Relaxed point defects in Ag2CrO4 (Pnma)

Each is one defect in a periodic cell, named by the atoms that it adds and removes. Nearby atoms may have rearranged, and its site needn't be the most stable one. Unless it was free, the lattice is the bulk crystal's, which may come from another functional.

V in place of one Cr atom (Ag32Cr15O64V, charge +1, atomic moments summing to 1.9 μB), loosely relaxed in r2SCAN:
112
Lattice="10.0317 -6.943 0 -10.0317 -6.943 0 0 -6.943 -11.0135" pbc="T T T"
Ag 0.034 -17.36 -11.003
Ag -9.997 -13.885 -11
Ag -0.02 -13.891 -11.009
Ag -0.018 -10.411 -11.006
Ag -6.364 -15.626 -10.912
Ag 3.666 -15.621 -10.912
V -6.854 -12.155 -10.871
Cr 3.179 -12.151 -10.884
O 1.396 -19.097 -10.616
O 1.531 -12.152 -10.558
O 3.869 -13.495 -10.196
O 3.867 -10.807 -10.195
O -6.182 -13.554 -10.113
O -6.181 -10.754 -10.117
O 1.495 -15.602 -9.716
O 1.496 -8.704 -9.717
O -3.47 -15.663 -9.534
O -3.47 -8.638 -9.538
O -1.138 -17.739 -9.139
O -1.169 -13.492 -9.08
O -1.167 -10.809 -9.08
O -1.137 -6.564 -9.137
O 6.576 -12.151 -8.73
O -3.518 -12.15 -8.715
Cr -1.855 -12.15 -8.395
Cr 8.224 -12.151 -8.437
Ag -1.349 -15.63 -8.326
Ag -5.023 -13.887 -8.277
Ag 5.01 -13.887 -8.266
Ag -8.594 -12.153 -8.257
Ag -5.025 -10.414 -8.28
Ag 5.013 -10.416 -8.265
Ag -1.351 -8.672 -8.328
Ag 1.368 -12.153 -8.199
Cr 1.824 -15.62 -8.099
Cr 1.826 -8.684 -8.101
O 3.48 -15.629 -7.791
O 3.482 -8.675 -7.793
O 1.14 -16.969 -7.421
O 1.145 -14.277 -7.402
O 1.153 -10.029 -7.401
O 1.141 -7.336 -7.424
O 3.51 -12.155 -6.999
O -6.554 -12.149 -6.989
O -1.54 -12.15 -6.779
O 8.545 -12.151 -6.823
O -3.896 -14.28 -6.399
O -3.897 -10.02 -6.401
O 6.178 -10.039 -6.356
O -3.854 -7.318 -6.358
O -1.547 -15.607 -5.977
O -1.549 -8.694 -5.979
Cr -3.201 -8.685 -5.683
Cr 6.832 -8.672 -5.681
Ag -3.697 -12.15 -5.583
Ag 6.408 -12.15 -5.569
Ag -0.002 -17.348 -5.5
Ag 0.002 -13.88 -5.49
Ag 0.001 -10.42 -5.492
Ag -0.003 -6.953 -5.503
Cr 3.194 -12.151 -5.377
Cr -6.869 -12.15 -5.368
Ag -6.384 -8.675 -5.418
Ag 3.647 -8.685 -5.42
O 1.544 -12.153 -5.05
O 1.515 -5.207 -5.038
O 3.877 -13.494 -4.685
O -6.183 -10.806 -4.679
O 3.878 -10.809 -4.686
O 3.847 -6.553 -4.682
O -8.532 -8.676 -4.203
O 1.499 -8.683 -4.207
O -3.523 -8.702 -4.069
O 6.511 -8.655 -4.067
O -1.151 -13.499 -3.588
O -1.153 -10.803 -3.589
O -1.156 -6.555 -3.588
O -1.158 -3.861 -3.588
O -3.483 -12.15 -3.226
O -3.479 -5.208 -3.208
Cr -1.834 -12.152 -2.902
Cr -1.833 -5.209 -2.891
Ag -5.015 -10.411 -2.763
Ag -1.384 -8.677 -2.842
Ag 8.65 -8.682 -2.841
Ag 5.016 -6.948 -2.764
Ag 1.464 -12.151 -2.681
Ag 4.984 -10.437 -2.703
Ag -5.047 -6.92 -2.703
Ag 1.362 -5.207 -2.676
Cr -8.209 -8.687 -2.586
Cr 1.823 -8.67 -2.59
O -6.561 -8.695 -2.281
O 3.472 -8.663 -2.284
O 1.152 -10.019 -1.883
O -8.882 -7.338 -1.88
O 1.143 -7.32 -1.906
O 1.143 -3.095 -1.903
O 3.614 -12.154 -1.513
O 3.493 -5.207 -1.49
O -1.531 -12.151 -1.283
O -1.512 -5.207 -1.272
O -3.853 -10.032 -0.84
O 6.257 -10.005 -0.829
O -3.784 -7.352 -0.825
O 6.187 -7.326 -0.844
O -1.478 -8.756 -0.449
O -1.471 -1.658 -0.447
Cr -3.143 -8.712 -0.137
Cr 6.896 -8.644 -0.14
Ag -3.699 -5.206 -0.086
Ag 6.372 -5.208 -0.077

V in place of one Cr atom (Ag32Cr15O64V, atomic moments summing to 1 μB), loosely relaxed in r2SCAN:
112
Lattice="10.0317 -6.943 0 -10.0317 -6.943 0 0 -6.943 -11.0135" pbc="T T T"
Ag 0.029 -17.356 -10.996
Ag -10.002 -13.89 -10.994
Ag -0.004 -13.893 -11.011
Ag -0.003 -10.412 -11.009
Ag -6.345 -15.631 -10.917
Ag 3.684 -15.626 -10.921
V -6.862 -12.155 -10.923
Cr 3.188 -12.156 -10.903
O 1.389 -19.097 -10.643
O 1.544 -12.155 -10.571
O -6.19 -13.545 -10.166
O 3.876 -13.499 -10.215
O -6.18 -10.768 -10.17
O 3.879 -10.814 -10.214
O 1.482 -15.595 -9.728
O 1.477 -8.717 -9.73
O -3.469 -15.664 -9.529
O -3.469 -8.638 -9.531
O -1.148 -17.743 -9.104
O -1.146 -13.496 -9.083
O -1.149 -10.805 -9.085
O -1.147 -6.563 -9.104
O -3.474 -12.151 -8.713
O 6.567 -12.151 -8.695
Cr -1.83 -12.151 -8.394
Cr 8.217 -12.153 -8.403
Ag -1.348 -15.621 -8.311
Ag -5.036 -13.887 -8.27
Ag 5.01 -13.887 -8.267
Ag -8.562 -12.152 -8.298
Ag -5.034 -10.415 -8.272
Ag 5.01 -10.416 -8.267
Ag -1.35 -8.681 -8.31
Ag 1.348 -12.153 -8.204
Cr 1.815 -15.612 -8.11
Cr 1.81 -8.695 -8.113
O 3.464 -15.596 -7.805
O 3.459 -8.71 -7.808
O 1.156 -16.972 -7.43
O 1.125 -14.277 -7.408
O 1.123 -10.03 -7.406
O 1.15 -7.333 -7.435
O -6.556 -12.152 -6.994
O 3.499 -12.154 -7.01
O 8.541 -12.151 -6.788
O -1.52 -12.149 -6.772
O -3.883 -14.282 -6.363
O -3.888 -10.018 -6.363
O 6.17 -10.033 -6.34
O -3.861 -7.323 -6.34
O -1.551 -15.615 -5.951
O -1.553 -8.685 -5.952
Cr -3.204 -8.68 -5.651
Cr 6.83 -8.677 -5.65
Ag -3.69 -12.149 -5.591
Ag 6.371 -12.149 -5.553
Ag -0.013 -13.878 -5.485
Ag -0.014 -10.424 -5.483
Ag 10.021 -10.413 -5.51
Ag -0.012 -6.947 -5.512
Cr -6.875 -12.153 -5.374
Cr 3.186 -12.153 -5.387
Ag -6.38 -8.679 -5.434
Ag 3.652 -8.685 -5.437
O 1.539 -12.153 -5.059
O 1.511 -5.21 -5.049
O 3.868 -13.497 -4.698
O -6.191 -10.808 -4.687
O 3.87 -10.81 -4.698
O 3.841 -6.556 -4.687
O -8.541 -8.681 -4.222
O 1.493 -8.68 -4.226
O -3.532 -8.691 -4.035
O 6.503 -8.666 -4.035
O -1.163 -13.499 -3.567
O -1.166 -10.804 -3.567
O -1.158 -6.552 -3.572
O -1.159 -3.861 -3.573
O -3.494 -12.152 -3.215
O -3.481 -5.208 -3.188
Cr -1.848 -12.153 -2.883
Cr -1.835 -5.207 -2.875
Ag -5.018 -10.412 -2.765
Ag -1.376 -8.673 -2.829
Ag 8.658 -8.686 -2.826
Ag 5.015 -6.948 -2.764
Ag 1.431 -12.151 -2.688
Ag 4.981 -10.438 -2.703
Ag -5.057 -6.918 -2.699
Ag 1.345 -5.207 -2.687
Cr -8.212 -8.69 -2.606
Cr 1.824 -8.668 -2.609
O -6.565 -8.701 -2.305
O 3.471 -8.661 -2.308
O 1.15 -14.286 -1.9
O 1.154 -10.015 -1.902
O 1.146 -7.32 -1.919
O 1.142 -3.095 -1.916
O 3.596 -12.157 -1.575
O 3.499 -5.213 -1.51
O -1.545 -12.153 -1.263
O -1.514 -5.206 -1.256
O -3.85 -10.033 -0.837
O 6.264 -10.003 -0.824
O -3.771 -7.352 -0.822
O 6.189 -7.323 -0.836
O -1.478 -8.76 -0.438
O -1.472 -1.654 -0.435
Cr -3.141 -8.714 -0.131
Cr 6.897 -8.643 -0.131
Ag -3.739 -5.206 -0.066
Ag 6.372 -5.206 -0.044

Pd in place of one Ag atom (Ag31Cr16O64Pd, charge +1), loosely relaxed in r2SCAN:
112
Lattice="10.0317 -6.943 0 -10.0317 -6.943 0 0 -6.943 -11.0135" pbc="T T T"
Ag 3.594 -15.878 -10.97
Ag 0.019 -10.426 -10.963
Ag -6.29 -15.893 -10.908
Cr -6.983 -12.414 -10.89
Cr 3.207 -12.369 -10.866
O 1.353 -19.38 -10.56
O 1.575 -12.261 -10.505
O 3.816 -13.772 -10.225
O -6.291 -13.724 -10.175
O 4.026 -11.094 -10.174
O -6.315 -11.05 -10.236
O 1.649 -9.039 -9.751
O 1.456 -15.817 -9.749
O -3.47 -15.435 -9.536
O -3.371 -8.378 -9.534
O 9.014 -13.435 -9.362
O -1.197 -17.648 -9.165
O -1.145 -13.373 -9.091
O -1.226 -10.683 -9.098
O 6.624 -12.183 -8.784
O -3.514 -12.089 -8.701
Cr 8.27 -12.125 -8.556
Ag -1.366 -15.527 -8.355
Cr -1.859 -12.046 -8.398
Ag -5.025 -13.96 -8.308
Ag 5.006 -13.973 -8.304
Ag -1.335 -8.55 -8.264
Ag 1.331 -12.342 -8.157
Ag -5.16 -10.576 -8.193
Cr 1.795 -15.799 -8.132
Ag -8.705 -12.329 -8.131
Ag 4.989 -10.576 -8.15
Cr 1.866 -8.907 -8.125
O 3.445 -15.776 -7.825
O 3.498 -8.816 -7.737
O 1.066 -7.559 -7.563
O 1.141 -17.147 -7.419
O 1.1 -14.461 -7.444
O 1.204 -10.236 -7.392
O -6.561 -12.26 -6.974
O 3.543 -12.281 -6.997
O 8.629 -12.219 -6.952
O -1.526 -12.047 -6.782
O -3.869 -14.238 -6.383
O -3.878 -7.264 -6.368
O -3.894 -9.953 -6.304
O 6.237 -9.997 -6.323
O -1.511 -15.528 -5.984
O -1.562 -8.605 -5.935
Cr 6.872 -8.611 -5.668
Ag -3.69 -12.113 -5.622
Ag 6.49 -12.126 -5.603
Cr -3.216 -8.6 -5.639
Ag -0.023 -13.851 -5.481
Ag -0.001 -10.415 -5.508
Ag 0.023 -6.979 -5.535
Ag -0.001 -3.472 -5.509
Cr 3.215 -12.229 -5.377
Ag -6.491 -8.703 -5.414
Ag 3.689 -8.716 -5.393
Cr -6.872 -12.219 -5.349
O 1.561 -12.223 -5.08
O 1.511 -5.301 -5.033
O 3.894 -10.877 -4.712
O -6.238 -10.832 -4.695
O 3.876 -13.565 -4.649
O 3.869 -6.592 -4.635
O 1.526 -8.781 -4.233
O -8.63 -8.608 -4.065
O 6.562 -8.569 -4.043
O -3.545 -8.548 -4.019
O -1.205 -10.593 -3.623
O -1.099 -6.368 -3.572
O -1.141 -3.682 -3.599
O -1.067 -13.27 -3.454
O -3.499 -12.013 -3.279
O -3.446 -5.054 -3.193
Cr -1.868 -11.922 -2.891
Ag -4.991 -10.252 -2.868
Ag -1.331 -8.486 -2.861
Ag 8.703 -8.5 -2.886
Cr -1.796 -5.03 -2.885
Ag 1.331 -12.278 -2.751
Ag 5.16 -10.254 -2.824
Ag -5.008 -6.856 -2.714
Ag 5.025 -6.87 -2.709
Ag 1.365 -5.301 -2.662
Cr 1.86 -8.783 -2.617
Cr -8.273 -8.703 -2.461
O 3.515 -8.74 -2.315
O -6.626 -8.645 -2.232
O 1.226 -10.145 -1.918
O 1.148 -7.455 -1.924
O 1.194 -3.18 -1.852
O -9.015 -7.393 -1.654
O 3.37 -12.451 -1.482
O 3.469 -5.392 -1.482
O -1.65 -11.791 -1.265
O -1.457 -5.011 -1.268
O 6.316 -9.779 -0.781
O -4.027 -9.734 -0.844
O -3.818 -7.056 -0.793
O 6.288 -7.105 -0.842
O -1.576 -8.566 -0.512
O -1.355 -1.448 -0.457
Cr -3.209 -8.459 -0.152
Ag -0.02 -10.402 -0.053
Cr 6.983 -8.415 -0.126
Ag 6.289 -4.936 -0.108
Ag 0 -6.943 -0.002
Pd 10.031 -6.943 -0.002
Ag -3.592 -4.951 -0.044

Pd in place of one Ag atom (Ag31Cr16O64Pd, charge +3), relaxed in r2SCAN:
112
Lattice="10.0317 -6.943 0 -10.0317 -6.943 0 0 -6.943 -11.0135" pbc="T T T"
Ag 3.577 -15.788 -10.991
Ag 0.014 -10.393 -10.993
Ag -6.269 -15.804 -10.863
Cr -6.875 -12.301 -10.928
Cr 3.219 -12.28 -10.824
O 1.451 -19.246 -10.649
O 1.587 -12.192 -10.479
O 3.829 -13.702 -10.204
O -6.229 -13.624 -10.198
O -6.21 -10.946 -10.244
O 4.02 -10.997 -10.117
O 1.419 -15.754 -9.777
O 1.596 -8.905 -9.778
O -0.979 -18.367 -9.461
O -3.351 -15.706 -9.543
O 9.069 -12.927 -9.496
O -3.177 -8.281 -9.467
O -1.219 -13.526 -9.197
O -1.221 -10.825 -9.205
O -3.536 -12.172 -8.731
O 6.37 -12.311 -8.548
Cr -1.875 -12.178 -8.484
Ag 4.869 -14.048 -8.298
Ag -5.065 -13.932 -8.253
Ag -1.604 -15.579 -8.196
Ag -8.51 -12.245 -8.212
Cr 7.964 -12.16 -8.228
Ag -5.134 -10.52 -8.201
Cr 1.781 -8.779 -8.152
Cr 1.701 -15.751 -8.15
Ag 1.295 -12.252 -8.131
Ag 4.924 -10.474 -8.125
Ag -1.44 -8.837 -8.118
O 3.349 -15.763 -7.798
O 3.413 -8.711 -7.74
O 0.974 -7.425 -7.61
O 0.977 -17.096 -7.485
O 1.016 -14.402 -7.475
O 1.078 -10.106 -7.441
O -6.542 -12.188 -6.964
O 3.479 -12.183 -6.971
O -1.504 -12.187 -6.878
O -1.581 -5.376 -6.699
O -4.01 -7.365 -6.399
O -3.859 -14.349 -6.348
O -3.866 -10.051 -6.324
O 6.227 -10.108 -6.316
O -1.5 -15.65 -5.932
O -1.62 -8.573 -5.878
Ag -3.621 -12.2 -5.651
Cr -3.289 -8.657 -5.641
Cr 6.864 -8.731 -5.632
Ag -0.039 -13.858 -5.506
Ag 0.005 -10.363 -5.505
Ag 0.022 -6.928 -5.541
Cr 3.157 -12.151 -5.35
Ag 6.212 -12.246 -5.396
Ag -9.929 -10.368 -5.425
Ag 3.697 -8.658 -5.403
Ag -6.539 -8.633 -5.411
Cr -6.859 -12.147 -5.336
O 1.499 -12.161 -5.069
O 1.522 -5.235 -5.016
O -6.234 -10.759 -4.681
O 3.831 -10.804 -4.667
O 3.834 -13.486 -4.63
O 3.893 -6.516 -4.633
O 1.554 -8.606 -4.28
O 6.551 -8.697 -4.017
O -8.604 -8.577 -4.045
O -3.653 -8.6 -4.036
O -1.218 -10.652 -3.683
O -1.123 -6.432 -3.589
O -1.123 -3.742 -3.576
O -1.082 -13.347 -3.524
O -3.509 -12.09 -3.308
O -3.438 -5.096 -3.079
Cr -1.868 -11.993 -2.951
Ag 8.711 -8.559 -2.871
Ag -1.311 -8.55 -2.946
Cr -1.769 -5.093 -2.86
Ag -5.034 -10.351 -2.83
Ag 1.394 -12.231 -2.746
Ag 5.119 -10.325 -2.669
Cr 1.904 -8.682 -2.668
Ag -4.977 -6.935 -2.695
Ag 5.067 -6.892 -2.718
Ag 1.412 -5.241 -2.646
Cr -8.238 -8.663 -2.441
O 3.563 -8.66 -2.347
O -6.594 -8.648 -2.202
O 1.274 -10.077 -2.039
O 1.194 -7.392 -1.907
O 1.191 -3.123 -1.823
O -8.929 -7.31 -1.656
O 3.518 -12.323 -1.514
O 3.499 -5.283 -1.433
O -1.636 -11.871 -1.335
O -1.366 -5.104 -1.259
O -3.965 -9.833 -0.91
O 6.303 -7.151 -0.809
O 6.493 -9.798 -0.663
O -3.794 -7.176 -0.71
O -1.521 -8.649 -0.601
O -1.241 -1.34 -0.453
Ag 0.057 -10.33 -0.165
Cr -3.137 -8.595 -0.174
Ag 6.259 -5.004 -0.174
Pd 0.065 -13.728 -0.061
Cr 7.104 -8.387 -0.078
Ag -3.576 -5.024 -0.102
Ag 0.03 -6.935 -0.018

Pd in place of one Ag atom (Ag31Cr16O64Pd, charge -1), relaxed in r2SCAN:
112
Lattice="10.0317 -6.943 0 -10.0317 -6.943 0 0 -6.943 -11.0135" pbc="T T T"
Ag 0.026 -10.346 -10.986
Pd -0.003 -6.948 -11.012
Ag -6.322 -15.797 -10.949
Ag 3.678 -15.803 -10.942
Cr -6.918 -12.334 -10.89
Cr 3.197 -12.285 -10.891
O 1.449 -19.301 -10.573
O 1.556 -12.2 -10.551
O -6.222 -13.661 -10.165
O 3.806 -13.676 -10.229
O -6.253 -10.961 -10.196
O 3.977 -10.997 -10.185
O 1.479 -15.712 -9.735
O 1.663 -8.938 -9.711
O -3.48 -15.495 -9.512
O -3.411 -8.487 -9.502
O 8.979 -13.41 -9.225
O -1.145 -17.657 -9.113
O -1.122 -13.426 -9.071
O -1.149 -10.734 -9.092
O -3.466 -12.103 -8.716
O 6.595 -12.146 -8.727
Cr 8.255 -12.113 -8.452
Cr -1.819 -12.08 -8.396
Ag -1.25 -8.578 -8.358
Ag -1.332 -15.564 -8.328
Ag -4.999 -13.92 -8.294
Ag 5.05 -13.935 -8.328
Ag -5.079 -10.479 -8.274
Ag -8.678 -12.256 -8.203
Ag 1.396 -12.274 -8.197
Ag 5.023 -10.508 -8.183
Cr 1.824 -15.711 -8.123
Cr 1.901 -8.841 -8.089
O 3.475 -15.676 -7.827
O 3.539 -8.787 -7.712
O 1.144 -7.479 -7.499
O 1.193 -17.072 -7.419
O 1.127 -14.381 -7.413
O 1.215 -10.173 -7.374
O -6.54 -12.237 -7.002
O 3.527 -12.206 -6.969
O 8.63 -12.156 -6.831
O -1.51 -12.075 -6.774
O -3.864 -14.251 -6.358
O -3.903 -9.97 -6.358
O -3.876 -7.28 -6.357
O 6.223 -10.002 -6.287
O -1.563 -8.644 -5.991
O -1.515 -15.547 -5.946
Cr -3.208 -8.632 -5.67
Ag -3.7 -12.116 -5.642
Ag 6.471 -12.137 -5.589
Cr 6.871 -8.625 -5.631
Ag -0.013 -6.951 -5.564
Ag -10.025 -10.411 -5.504
Ag 0.005 -10.413 -5.512
Ag 0.022 -13.87 -5.448
Cr -6.858 -12.199 -5.38
Ag -6.46 -8.686 -5.429
Ag 3.707 -8.706 -5.367
Cr 3.217 -12.191 -5.345
O 1.528 -5.274 -5.064
O 1.572 -12.179 -5.024
O 3.886 -13.542 -4.657
O 3.911 -10.851 -4.659
O -6.208 -10.822 -4.727
O 3.876 -6.573 -4.653
O -8.617 -8.671 -4.183
O 1.512 -8.749 -4.239
O -3.519 -8.617 -4.047
O 6.55 -8.588 -4.01
O -1.204 -10.642 -3.648
O -1.122 -6.438 -3.601
O -1.186 -3.746 -3.593
O -1.132 -13.336 -3.515
O -3.526 -12.029 -3.297
O -3.471 -5.141 -3.193
Cr -1.887 -11.972 -2.927
Cr -1.82 -5.108 -2.894
Ag -5.015 -10.309 -2.829
Ag 8.688 -8.56 -2.812
Ag -1.392 -8.546 -2.82
Ag 1.265 -12.249 -2.655
Ag 5.087 -10.338 -2.745
Ag -5.048 -6.878 -2.683
Ag 5.012 -6.898 -2.716
Ag 1.34 -5.261 -2.684
Cr -8.246 -8.713 -2.561
Cr 1.823 -8.742 -2.618
O -6.588 -8.672 -2.281
O 3.47 -8.714 -2.302
O 1.16 -10.091 -1.918
O 1.123 -7.398 -1.942
O 1.156 -3.17 -1.902
O -8.98 -7.42 -1.79
O 3.424 -12.322 -1.504
O 3.492 -5.323 -1.502
O -1.644 -11.872 -1.306
O -1.481 -5.105 -1.281
O 6.212 -9.852 -0.796
O -3.963 -9.819 -0.829
O 6.234 -7.15 -0.844
O -3.805 -7.139 -0.783
O -1.548 -8.608 -0.466
O -1.458 -1.536 -0.448
Cr -3.188 -8.529 -0.123
Cr 6.914 -8.485 -0.119
Ag -3.684 -5.014 -0.08
Ag 6.343 -5.014 -0.06
Ag -0.016 -10.466 -0.026
Ag 0 -6.928 -0.002

Pd in place of one Ag atom (Ag31Cr16O64Pd, atomic moments summing to 1 μB), relaxed in r2SCAN:
112
Lattice="10.0317 -6.943 0 -10.0317 -6.943 0 0 -6.943 -11.0135" pbc="T T T"
Ag 3.646 -15.873 -10.963
Ag 0.003 -13.895 -11.009
Ag 0.009 -10.401 -10.982
Pd -0.005 -6.947 -11.009
Ag -6.319 -15.881 -10.939
Cr -6.934 -12.388 -10.892
Cr 3.191 -12.36 -10.876
O 1.434 -19.322 -10.56
O 1.557 -12.251 -10.515
O 3.793 -13.758 -10.22
O -6.266 -13.725 -10.18
O 4.01 -11.082 -10.192
O -6.225 -11.036 -10.225
O 1.482 -15.82 -9.746
O 1.651 -9.029 -9.737
O -3.46 -15.431 -9.524
O -3.405 -8.422 -9.516
O 8.986 -13.381 -9.275
O -1.189 -17.631 -9.129
O -1.124 -13.373 -9.078
O -1.206 -10.684 -9.088
O 6.597 -12.153 -8.737
O -3.493 -12.094 -8.697
Cr 8.249 -12.093 -8.489
Cr -1.843 -12.045 -8.39
Ag -1.343 -15.522 -8.34
Ag 5.011 -13.958 -8.305
Ag -5.021 -13.949 -8.307
Ag -1.303 -8.538 -8.308
Ag -8.69 -12.326 -8.167
Ag 1.336 -12.338 -8.161
Ag 4.984 -10.557 -8.156
Ag -5.126 -10.544 -8.206
Cr 1.809 -15.795 -8.129
Cr 1.877 -8.904 -8.114
O 3.457 -15.754 -7.815
O 3.513 -8.818 -7.732
O 1.088 -7.552 -7.544
O 1.169 -17.148 -7.415
O 1.097 -14.461 -7.445
O 1.218 -10.234 -7.377
O -6.547 -12.276 -6.987
O 3.53 -12.284 -6.992
O 8.612 -12.157 -6.874
O -1.52 -12.042 -6.771
O -3.869 -14.222 -6.373
O -3.871 -7.252 -6.362
O 6.218 -9.974 -6.3
O -3.9 -9.941 -6.31
O -1.519 -15.521 -5.964
O -1.561 -8.605 -5.955
Ag -3.695 -12.098 -5.629
Ag 6.473 -12.109 -5.589
Cr -3.21 -8.592 -5.644
Cr 6.865 -8.594 -5.649
Ag -0.007 -13.862 -5.468
Ag -0.001 -10.413 -5.505
Ag 10.023 -10.42 -5.511
Ag 0.001 -6.965 -5.547
Cr -6.868 -12.232 -5.364
Cr 3.208 -12.236 -5.37
Ag -6.48 -8.718 -5.421
Ag 3.69 -8.728 -5.389
O 1.559 -12.223 -5.061
O 1.515 -5.308 -5.055
O 3.87 -13.575 -4.651
O -6.225 -10.852 -4.71
O 3.897 -10.887 -4.703
O 3.865 -6.605 -4.64
O 1.52 -8.788 -4.244
O -8.621 -8.666 -4.137
O -3.531 -8.544 -4.022
O 6.549 -8.548 -4.025
O -1.223 -10.589 -3.634
O -1.097 -6.362 -3.566
O -1.174 -3.675 -3.599
O -1.086 -13.271 -3.469
O -3.514 -12.012 -3.286
O -3.461 -5.074 -3.197
Cr -1.881 -11.922 -2.9
Ag -4.986 -10.271 -2.861
Ag -1.338 -8.484 -2.851
Cr -1.812 -5.029 -2.884
Ag 5.126 -10.282 -2.812
Ag 8.688 -8.497 -2.843
Ag 1.307 -12.299 -2.71
Ag -5.012 -6.871 -2.707
Ag 5.02 -6.881 -2.709
Ag 1.342 -5.312 -2.678
Cr 1.841 -8.786 -2.624
Cr -8.253 -8.736 -2.524
O -6.601 -8.673 -2.278
O 3.491 -8.735 -2.316
O 1.206 -10.149 -1.929
O 1.119 -7.46 -1.937
O 1.192 -3.203 -1.888
O -8.994 -7.452 -1.732
O 3.399 -12.41 -1.498
O 3.455 -5.405 -1.491
O -1.658 -11.798 -1.276
O -1.487 -5.001 -1.267
O 6.213 -9.796 -0.786
O -4.016 -9.748 -0.825
O -3.794 -7.073 -0.792
O 6.261 -7.107 -0.833
O -1.561 -8.583 -0.499
O -1.442 -1.514 -0.45
Cr -3.195 -8.473 -0.138
Cr 6.925 -8.446 -0.121
Ag -3.654 -4.959 -0.051
Ag 6.309 -4.95 -0.079
Ag -0.01 -10.434 -0.037

Pd in place of one Ag atom (Ag31Cr16O64Pd, charge +2, atomic moments summing to 0.9 μB), loosely relaxed in r2SCAN:
112
Lattice="10.0317 -6.943 0 -10.0317 -6.943 0 0 -6.943 -11.0135" pbc="T T T"
O 6.322 -16.317 -10.959
Ag -6.353 -15.948 -10.961
Ag 0.029 -10.363 -10.967
Ag 3.697 -15.931 -10.919
Cr 3.195 -12.423 -10.921
Cr 7.174 -14.936 -10.836
O 1.596 -19.272 -10.732
O 1.564 -12.278 -10.57
O -5.981 -11.126 -10.401
O -6.195 -13.796 -10.277
O 4.011 -11.133 -10.268
O 3.778 -13.823 -10.237
O 1.484 -16.053 -9.842
O 1.668 -9.049 -9.754
O -1.178 -18.591 -9.456
O -3.31 -15.331 -9.506
O 9.542 -12.97 -9.389
O 7.284 -14.425 -9.184
O -1.085 -13.156 -9.191
O -1.391 -10.499 -9.191
O 6.292 -12.074 -8.757
O -3.544 -12.066 -8.686
Cr 7.826 -12.756 -8.478
Cr -1.89 -11.907 -8.457
Ag -5.003 -13.955 -8.308
Ag -8.376 -12.45 -8.269
Cr 1.636 -15.988 -8.199
Ag -1.473 -15.258 -8.211
Ag 4.734 -14.006 -8.227
Ag 1.257 -12.469 -8.217
Ag -5.201 -10.546 -8.181
Ag 4.95 -10.447 -8.165
Cr 1.887 -8.959 -8.125
Ag -1.051 -8.642 -8.016
O 3.258 -15.905 -7.753
O 3.516 -8.806 -7.731
O 0.83 -14.65 -7.622
O 0.942 -17.338 -7.528
O 1.051 -7.633 -7.531
O 1.254 -10.317 -7.422
O -6.501 -12.363 -6.954
O 3.346 -12.411 -7.036
O -1.517 -11.912 -6.851
O -1.811 -5.68 -6.929
O -3.823 -14.235 -6.353
O -4.052 -7.301 -6.362
O -3.959 -9.97 -6.256
O 6.199 -9.967 -6.219
O -1.503 -15.559 -5.889
O -1.673 -8.543 -5.82
Ag -3.663 -12.121 -5.638
Ag 6.225 -12.132 -5.561
Cr -3.337 -8.589 -5.595
Cr 6.874 -8.599 -5.58
Ag -0.016 -13.899 -5.475
Ag 0 -10.392 -5.535
Ag 0.034 -3.518 -5.505
Cr 3.094 -12.328 -5.406
Ag -6.536 -8.832 -5.409
Ag 3.76 -8.813 -5.371
Ag 0.028 -7.06 -5.396
Cr -6.872 -12.321 -5.329
O 1.448 -12.239 -5.073
O 1.5 -5.377 -5.06
O 3.874 -11.006 -4.792
O 3.709 -13.674 -4.669
O -6.241 -10.943 -4.665
O 3.838 -6.686 -4.588
O 1.591 -8.838 -4.267
O -8.652 -8.724 -4.128
O -3.677 -8.515 -3.977
O 6.541 -8.509 -3.955
O -1.278 -10.527 -3.697
O -1.194 -3.593 -3.652
O -1.047 -13.198 -3.404
O -1.07 -6.261 -3.409
O -3.517 -12.04 -3.298
O -3.489 -4.996 -3.207
Cr -1.891 -11.851 -2.914
Ag -1.321 -8.436 -2.936
Cr -1.839 -4.899 -2.863
Ag 1.33 -12.328 -2.76
Ag -5.018 -10.386 -2.783
Ag 8.673 -8.435 -2.825
Ag -4.952 -6.946 -2.767
Ag 5.056 -10.385 -2.744
Ag 5.114 -6.95 -2.652
Ag 1.35 -5.381 -2.671
Cr 1.916 -8.855 -2.646
Cr -8.251 -8.793 -2.533
O 3.578 -8.801 -2.304
O -6.604 -8.745 -2.319
O 1.291 -10.226 -1.98
O 1.158 -7.556 -1.955
O 1.209 -3.249 -1.877
O -8.948 -7.445 -1.762
O -6.489 -5.564 -1.638
O 3.471 -5.488 -1.535
O -1.709 -11.629 -1.294
O -1.565 -4.729 -1.245
O -4.101 -9.483 -0.822
O -3.678 -6.846 -0.74
O 6.408 -6.842 -0.68
O -1.55 -8.517 -0.585
O -1.269 -1.233 -0.425
Pd 0.177 -13.717 -0.108
Ag -0.054 -10.352 -0.102
Cr -3.151 -8.291 -0.144
Ag -0.016 -6.894 -0.089
Ag -3.613 -4.678 -0.081
Ag 6.312 -4.638 -0.057
Cr -6.762 -5.507 -0.021
